Relaxed structures: P4/mmm NbRu(101) on I41/amd HfSiO4(100)

6 cells of NbRu(101) on 2 of HfSiO4(100), with [010] along [001]; the film is strained by −1.9% and −4.1% in the plane and +3.7% along its normal. The learned potential PET-MAD placed the film on the substrate, for up to three pairs of terminations. DFT then relaxed up to 6 Å on each side of the interface, with the rest of the substrate held and the rest of the film rigid, and the same atoms of each slab alone.

The interface (24 Hf, 36 Nb, 96 O, 36 Ru and 24 Si atoms), relaxed in r2SCAN+rVV10:
216
Lattice="5.9625 0 0 0 13.114 0 0 0 46.08" pbc="T T F"
O 5.711 0 6.894
O 4.722 3.277 6.894
O 5.711 6.557 6.894
O 4.722 9.834 6.894
O 3.362 1.182 7.947
O 1.109 2.094 7.946
O 1.108 4.462 7.945
O 3.361 5.371 7.945
O 3.362 7.739 7.947
O 1.109 8.651 7.946
O 1.108 11.019 7.945
O 3.361 11.928 7.945
Si 5.926 3.277 7.951
Si 4.507 6.555 7.951
Si 5.926 9.834 7.951
Si 4.507 13.112 7.951
Hf 1.419 -0.001 8.128
Hf 3.05 3.277 8.128
Hf 1.419 6.556 8.128
Hf 3.05 9.835 8.128
O 4.947 3.279 9.3
O 5.487 6.555 9.299
O 4.947 9.836 9.3
O 5.487 13.112 9.299
O 2.587 3.279 10.147
O 1.883 6.555 10.148
O 2.587 9.836 10.147
O 1.883 13.112 10.148
Si 2.972 -0.001 11.359
Hf 5.941 0 11.351
O 4.043 1.214 11.362
O 0.427 2.063 11.363
Si 1.5 3.277 11.36
Hf 4.493 3.279 11.351
O 0.428 4.492 11.364
O 4.044 5.342 11.362
Si 2.972 6.556 11.359
Hf 5.941 6.557 11.351
O 4.043 7.771 11.362
O 0.427 8.62 11.363
Si 1.5 9.834 11.36
Hf 4.493 9.836 11.351
O 0.428 11.049 11.364
O 4.044 11.899 11.362
O 1.904 0 12.574
O 2.567 3.279 12.574
O 1.904 6.557 12.574
O 2.567 9.835 12.574
O 5.549 0 13.426
O 4.886 3.279 13.426
O 5.549 6.557 13.426
O 4.886 9.835 13.426
Hf 1.491 0 14.64
Si 4.472 0 14.64
O 3.395 1.213 14.64
O 1.077 2.065 14.64
Si 0 3.279 14.64
Hf 2.981 3.279 14.64
O 1.077 4.492 14.64
O 3.395 5.344 14.64
Hf 1.491 6.557 14.64
Si 4.472 6.557 14.64
O 3.395 7.77 14.64
O 1.077 8.622 14.64
Si 0 9.835 14.64
Hf 2.981 9.835 14.64
O 1.077 11.049 14.64
O 3.395 11.901 14.64
O 5.549 0 15.853
O 4.886 3.279 15.853
O 5.549 6.557 15.853
O 4.886 9.835 15.853
O 1.904 0 16.705
O 2.567 3.279 16.705
O 1.904 6.557 16.705
O 2.567 9.835 16.705
Hf 0 0 17.918
Si 2.981 0 17.918
O 4.058 1.213 17.918
O 0.414 2.065 17.918
Si 1.491 3.279 17.918
Hf 4.472 3.279 17.918
O 0.414 4.492 17.918
O 4.058 5.344 17.918
Hf 0 6.557 17.918
Si 2.981 6.557 17.918
O 4.058 7.77 17.918
O 0.414 8.622 17.918
Si 1.491 9.835 17.918
Hf 4.472 9.835 17.918
O 0.414 11.049 17.918
O 4.058 11.901 17.918
O 1.904 0 19.131
O 2.567 3.279 19.131
O 1.904 6.557 19.131
O 2.567 9.835 19.131
O 5.549 0 19.983
O 4.886 3.279 19.983
O 5.549 6.557 19.983
O 4.886 9.835 19.983
O 3.403 1.208 21.196
O 1.078 2.057 21.171
Si 0.014 3.275 21.183
Hf 2.994 3.275 21.177
O 1.083 4.49 21.172
O 3.408 5.341 21.212
Hf 1.499 6.551 21.211
Si 4.488 6.552 21.215
O 3.4 7.758 21.224
O 1.072 8.61 21.194
Hf 2.978 9.825 21.208
Si 5.958 9.826 21.205
O 1.071 11.039 21.188
O 3.393 11.893 21.195
Hf 1.484 13.104 21.187
Si 4.468 13.103 21.189
O 4.926 3.286 22.416
O 5.572 6.544 22.427
O 4.902 9.811 22.436
O 5.552 13.088 22.392
O 2.557 3.279 23.2
O 2.529 9.803 23.25
O 1.872 6.512 23.324
O 1.887 13.113 23.256
O 4.058 1.185 24.384
Si 1.538 3.244 24.445
O 4.074 5.326 24.415
O 4.093 7.744 24.402
O 4.059 11.873 24.386
Hf 0.007 13.09 24.448
Si 2.981 13.083 24.445
O 0.467 2.03 24.451
Hf 4.508 3.232 24.467
Si 3.002 6.545 24.49
Hf 5.948 6.518 24.541
Si 1.515 9.785 24.513
Hf 4.491 9.834 24.532
O 0.455 11.018 24.497
O 0.453 4.447 24.625
O 0.393 8.601 24.66
O 2.712 3.269 25.565
O 2.678 9.639 25.638
O 1.948 12.968 25.711
O 1.979 6.748 25.758
Nb 3.131 8.233 27.335
Nb 3.194 3.728 27.527
Nb 0.332 12.542 27.505
Nb 0.182 3.794 27.606
Nb 0.152 8.197 27.571
Nb 3.255 12.548 27.561
Ru 1.776 5.828 27.748
Ru 4.751 5.965 27.71
Ru 4.766 1.542 27.795
Ru 4.744 10.414 27.82
Ru 1.72 1.682 28
Ru 1.741 10.33 27.959
Ru 4.724 3.816 29.907
Nb 0.241 6.018 29.892
Nb 3.223 6.027 29.896
Ru 1.757 8.166 29.891
Ru 4.724 8.192 29.882
Nb 0.251 1.616 30.003
Nb 3.243 1.622 30.002
Ru 1.752 3.856 29.952
Nb 0.256 10.376 29.99
Nb 3.245 10.355 29.999
Ru 1.768 12.536 29.995
Ru 4.753 12.547 29.971
Ru 1.742 5.977 32.107
Ru 4.723 5.971 32.093
Ru 1.745 1.605 32.17
Ru 4.726 1.597 32.189
Ru 1.746 10.305 32.18
Ru 4.726 10.309 32.196
Nb 0.249 3.79 32.388
Nb 3.234 3.792 32.397
Nb 0.246 8.111 32.36
Nb 3.234 8.105 32.373
Nb 0.256 12.502 32.402
Nb 3.239 12.502 32.39
Nb 0.251 1.125 34.637
Nb 3.233 1.125 34.637
Ru 1.742 3.31 34.637
Ru 4.723 3.31 34.637
Nb 0.251 5.496 34.637
Nb 3.233 5.496 34.637
Ru 1.742 7.682 34.637
Ru 4.723 7.682 34.637
Nb 0.251 9.867 34.637
Nb 3.233 9.867 34.637
Ru 1.742 12.053 34.637
Ru 4.723 12.053 34.637
Nb 0.26 2.832 36.936
Nb 3.241 2.832 36.936
Nb 0.26 7.203 36.936
Nb 3.241 7.203 36.936
Nb 0.26 11.574 36.936
Nb 3.241 11.574 36.936
Ru 1.748 0.614 37.163
Ru 4.729 0.614 37.163
Ru 1.748 4.986 37.163
Ru 4.729 4.986 37.163
Ru 1.748 9.357 37.163
Ru 4.729 9.357 37.163
Ru 1.751 2.815 39.147
Ru 4.732 2.815 39.147
Ru 1.751 7.186 39.147
Ru 4.732 7.186 39.147
Ru 1.751 11.557 39.147
Ru 4.732 11.557 39.147
Nb 0.258 0.643 39.388
Nb 3.24 0.643 39.388
Nb 0.258 5.014 39.388
Nb 3.24 5.014 39.388
Nb 0.258 9.386 39.388
Nb 3.24 9.386 39.388

The strained slab of P4/mmm NbRu(101) alone (36 Nb and 36 Ru atoms), relaxed in r2SCAN+rVV10:
72
Lattice="5.9625 0 0 0 13.114 0 0 0 25.6" pbc="T T F"
Nb 0.626 3.607 6.883
Nb 3.608 3.607 6.883
Nb 0.626 7.978 6.883
Nb 3.608 7.978 6.883
Nb 0.626 12.349 6.883
Nb 3.608 12.349 6.883
Ru 2.117 1.42 7.168
Ru 5.098 1.42 7.168
Ru 2.117 5.792 7.168
Ru 5.098 5.792 7.168
Ru 2.117 10.163 7.168
Ru 5.098 10.163 7.168
Nb 0.626 1.424 9.287
Nb 3.608 1.424 9.286
Ru 2.117 3.612 9.268
Ru 5.098 3.612 9.268
Nb 0.626 5.795 9.286
Nb 3.608 5.795 9.287
Ru 2.117 7.983 9.268
Ru 5.098 7.983 9.268
Nb 0.626 10.166 9.286
Nb 3.608 10.167 9.286
Ru 2.117 12.354 9.268
Ru 5.098 12.354 9.268
Ru 2.117 1.38 11.485
Ru 5.098 1.38 11.485
Ru 2.117 5.751 11.485
Ru 5.098 5.751 11.485
Ru 2.117 10.123 11.485
Ru 5.098 10.122 11.485
Nb 0.626 3.553 11.717
Nb 3.608 3.553 11.717
Nb 0.626 7.924 11.717
Nb 3.608 7.924 11.717
Nb 0.626 12.296 11.717
Nb 3.608 12.296 11.717
Nb 0.628 0.909 13.966
Nb 3.609 0.909 13.966
Ru 2.118 3.095 13.966
Ru 5.1 3.095 13.966
Nb 0.628 5.281 13.966
Nb 3.609 5.281 13.966
Ru 2.118 7.467 13.966
Ru 5.1 7.467 13.966
Nb 0.628 9.652 13.966
Nb 3.609 9.652 13.966
Ru 2.118 11.838 13.966
Ru 5.1 11.838 13.966
Nb 0.636 2.616 16.265
Nb 3.618 2.616 16.265
Nb 0.636 6.987 16.265
Nb 3.618 6.987 16.265
Nb 0.636 11.359 16.265
Nb 3.618 11.359 16.265
Ru 2.124 0.399 16.491
Ru 5.106 0.399 16.491
Ru 2.124 4.77 16.491
Ru 5.106 4.77 16.491
Ru 2.124 9.142 16.491
Ru 5.106 9.142 16.491
Ru 2.127 2.6 18.476
Ru 5.109 2.6 18.476
Ru 2.127 6.971 18.476
Ru 5.109 6.971 18.476
Ru 2.127 11.342 18.476
Ru 5.109 11.342 18.476
Nb 0.635 0.428 18.717
Nb 3.616 0.428 18.717
Nb 0.635 4.799 18.717
Nb 3.616 4.799 18.717
Nb 0.635 9.171 18.717
Nb 3.616 9.171 18.717
